Relaxed crystal structures

Sc5NbN6 (C2/m), relaxed in r2SCAN:
{"group": "C2/m", "cell": {"a": 5.471, "b": 9.471, "c": 5.47, "beta": 109.46}, "sites": [["Nb", "2b", 0, 0.5, 0], ["Sc", "4g", 0, 0.1667, 0], ["Sc", "2c", 0, 0, 0.5], ["Sc", "4h", 0, 0.6676, 0.5], ["N", "4i", 0.256, 0, 0.2459], ["N", "8j", 0.2451, 0.3368, 0.2452]]}

Sc12Hf4N15 (Im-3m), relaxed in r2SCAN:
{"group": "Im-3m", "cell": {"a": 9.005}, "sites": [["Hf", "8c", 0.25, 0.25, 0.25], ["Sc", "12e", 0.2597, 0, 0], ["Sc", "12d", 0.25, 0, 0.5], ["N", "6b", 0, 0.5, 0.5], ["N", "24h", 0, 0.249, 0.249]]}

Sc19Zr8N26 (Fm-3m), relaxed in r2SCAN:
{"group": "Fm-3m", "cell": {"a": 13.578}, "sites": [["Zr", "32f", 0.1652, 0.1652, 0.1652], ["Sc", "24e", 0.1737, 0, 0], ["Sc", "48i", 0.5, 0.1653, 0.1653], ["Sc", "4b", 0.5, 0.5, 0.5], ["N", "48h", 0, 0.1659, 0.1659], ["N", "24e", 0.333, 0, 0], ["N", "32f", 0.3332, 0.3332, 0.3332]]}

Sc20Zr7N26 (Fm-3m), relaxed in r2SCAN:
{"group": "Fm-3m", "cell": {"a": 13.562}, "sites": [["Sc", "32f", 0.1682, 0.1682, 0.1682], ["Zr", "24e", 0.1738, 0, 0], ["Sc", "48i", 0.5, 0.1675, 0.1675], ["Zr", "4b", 0.5, 0.5, 0.5], ["N", "48h", 0, 0.1659, 0.1659], ["N", "24e", 0.3324, 0, 0], ["N", "32f", 0.3331, 0.3331, 0.3331]]}

Sc21Zr6N26 (R-3m), relaxed in r2SCAN:
{"group": "R-3m", "cell": {"a": 9.586, "c": 23.483}, "sites": [["Zr", "18h", 0.7793, 0.2207, 0.0555], ["Sc", "18h", 0.1151, 0.8849, 0.0583], ["Sc", "6c", 0, 0, 0.1653], ["Sc", "18h", 0.2232, 0.7768, 0.2768], ["Sc", "18g", 0.3317, 0, 0.5], ["Sc", "3b", 0, 0, 0.5], ["N", "18h", 0.8889, 0.1111, 0.1105], ["N", "18f", 0.3318, 0, 0], ["N", "18h", 0.2217, 0.7783, 0.111], ["N", "6c", 0, 0, 0.3332], ["N", "18h", 0.5559, 0.4441, 0.1108]]}

Sc20Zr7N26 (R3m), relaxed in r2SCAN:
{"group": "R3m", "cell": {"a": 9.594, "c": 23.501}, "sites": [["Zr", "9b", 0.7794, 0.2206, 0.0555], ["Zr", "9b", 0.2204, 0.7796, 0.945], ["Zr", "3a", 0, 0, 0.1654], ["Sc", "3a", 0, 0, 0.8348], ["Sc", "9b", 0.1158, 0.8842, 0.0579], ["Sc", "9b", 0.8848, 0.1152, 0.9417], ["Sc", "9b", 0.223, 0.777, 0.2769], ["Sc", "9b", 0.7767, 0.2233, 0.7232], ["Sc", "18c", 0.3306, -0.0009, 0.5], ["Sc", "3a", 0, 0, 0.5], ["N", "9b", 0.8891, 0.1109, 0.1107], ["N", "9b", 0.1109, 0.8891, 0.8897], ["N", "18c", 0.3319, 0.0002, 0.0001], ["N", "9b", 0.2219, 0.7781, 0.1111], ["N", "9b", 0.7782, 0.2218, 0.8891], ["N", "3a", 0, 0, 0.3333], ["N", "3a", 0, 0, 0.667], ["N", "9b", 0.5561, 0.4439, 0.1109], ["N", "9b", 0.4443, 0.5557, 0.889]]}

Sc20Zr7N26 (R3m), relaxed in PBEsol:
{"group": "R3m", "cell": {"a": 9.526, "c": 23.331}, "sites": [["Zr", "9b", 0.7792, 0.2208, 0.0555], ["Zr", "9b", 0.2205, 0.7795, 0.9449], ["Zr", "3a", 0, 0, 0.1654], ["Sc", "3a", 0, 0, 0.8346], ["Sc", "9b", 0.1158, 0.8842, 0.0579], ["Sc", "9b", 0.8847, 0.1153, 0.9417], ["Sc", "9b", 0.223, 0.777, 0.2768], ["Sc", "9b", 0.7767, 0.2233, 0.7232], ["Sc", "18c", 0.3307, -0.0009, 0.5], ["Sc", "3a", 0, 0, 0.5], ["N", "9b", 0.8892, 0.1108, 0.1107], ["N", "9b", 0.1108, 0.8892, 0.8896], ["N", "18c", 0.3318, 0.0002, 0], ["N", "9b", 0.2218, 0.7782, 0.111], ["N", "9b", 0.7783, 0.2217, 0.8891], ["N", "3a", 0, 0, 0.3333], ["N", "3a", 0, 0, 0.6668], ["N", "9b", 0.5559, 0.4441, 0.1109], ["N", "9b", 0.4445, 0.5555, 0.8889]]}

Sc20Zr7N26 (R-3m), relaxed in r2SCAN:
{"group": "R-3m", "cell": {"a": 9.593, "c": 23.502}, "sites": [["Zr", "18h", 0.7792, 0.2208, 0.0555], ["Sc", "18h", 0.1153, 0.8847, 0.0583], ["Sc", "6c", 0, 0, 0.1654], ["Sc", "18h", 0.2227, 0.7773, 0.2773], ["Sc", "18g", 0.333, 0, 0.5], ["Zr", "3b", 0, 0, 0.5], ["N", "18h", 0.8889, 0.1111, 0.1105], ["N", "18f", 0.3316, 0, 0], ["N", "18h", 0.222, 0.778, 0.1112], ["N", "6c", 0, 0, 0.333], ["N", "18h", 0.5561, 0.4439, 0.1108]]}
